Relaxed structures: I4/mmm NbGa3(001) on Fm-3m Ir(100)

1 cell of NbGa3(001) on 2 of Ir(100), with [010] along [001]; the film is strained by +1.4% and +1.4% in the plane and −0.6% along its normal. The learned potential PET-MAD placed the film on the substrate, for up to three pairs of terminations. DFT then relaxed up to 6 Å on each side of the interface, with the rest of the substrate held and the rest of the film rigid, and the same atoms of each slab alone.

The interface (9 Ga, 14 Ir and 3 Nb atoms), relaxed in r2SCAN+rVV10:
26
Lattice="2.71 2.71 0 -2.71 2.71 0 0 0 38.4" pbc="T T F"
Ir -2.705 2.704 7.019
Ir 0.005 2.704 7.019
Ir -1.352 4.062 8.843
Ir 1.358 4.062 8.843
Ir -2.709 2.709 10.771
Ir 0.001 2.709 10.771
Ir -1.355 1.355 12.702
Ir 1.355 1.355 12.702
Ir 0 0 14.621
Ir 0 2.71 14.621
Ir -1.355 1.355 16.499
Ir 1.355 1.355 16.545
Ir 0 0.001 18.439
Ir 0 2.711 18.438
Ga 1.355 1.356 20.249
Nb -1.355 1.356 20.541
Ga 0 0.001 22.739
Ga 0 2.711 22.739
Ga -1.355 1.356 24.928
Nb 1.355 1.356 24.901
Ga 0.001 0.003 27.095
Ga 0 2.713 27.096
Nb 1.355 4.064 29.191
Ga 1.355 1.356 29.299
Ga -0.002 0.005 31.458
Ga 0.001 2.709 31.455

The strained slab of I4/mmm NbGa3(001) alone (9 Ga and 3 Nb atoms), relaxed in r2SCAN+rVV10:
12
Lattice="2.71 2.71 0 -2.71 2.71 0 0 0 25.6" pbc="T T F"
Ga 1.353 1.356 7.137
Nb 1.352 4.067 7.594
Ga -0.005 2.715 9.606
Ga 2.705 2.712 9.606
Ga -1.356 1.358 11.764
Nb 1.354 1.358 11.867
Ga -0.001 0.004 14.028
Ga -0.001 2.714 14.028
Nb 1.353 4.066 16.124
Ga 1.353 1.358 16.231
Ga -0.003 0.007 18.391
Ga -0.001 2.711 18.388

The interface (9 Ga, 14 Ir and 3 Nb atoms), relaxed in r2SCAN+rVV10:
26
Lattice="2.71 2.71 0 -2.71 2.71 0 0 0 38.4" pbc="T T F"
Ir -2.705 2.704 7.017
Ir 0.005 2.704 7.017
Ir -1.352 4.062 8.842
Ir 1.358 4.062 8.842
Ir -2.709 2.709 10.77
Ir 0.001 2.709 10.77
Ir -1.355 1.355 12.701
Ir 1.355 1.355 12.701
Ir 0 0 14.619
Ir 0 2.71 14.618
Ir -1.355 1.355 16.512
Ir 1.355 1.355 16.512
Ir 0 2.71 18.351
Ir 0 0 18.569
Ga -1.355 1.355 20.286
Ga 1.355 1.355 20.286
Nb 0 2.709 22.427
Ga 2.71 2.709 22.542
Ga 1.355 1.355 24.654
Ga 1.355 4.065 24.654
Nb 0 5.419 26.757
Ga 0 2.71 26.896
Ga -1.353 1.355 29.004
Ga -1.352 4.067 29.002
Nb 0.001 2.708 31.02
Ga 0.003 5.413 31.541

The strained slab of I4/mmm NbGa3(001) alone (9 Ga and 3 Nb atoms), relaxed in r2SCAN+rVV10:
12
Lattice="2.71 2.71 0 -2.71 2.71 0 0 0 25.6" pbc="T T F"
Ga -1.357 1.358 7.118
Ga 1.353 1.358 7.118
Ga -0.002 0.003 9.261
Nb -0.002 2.713 9.331
Ga -1.357 1.357 11.509
Ga 1.353 1.357 11.509
Nb 2.707 2.712 13.644
Ga -0.003 2.712 13.782
Ga -1.355 1.358 15.891
Ga 1.356 1.359 15.889
Nb -0.002 2.711 17.906
Ga 0.001 5.416 18.427
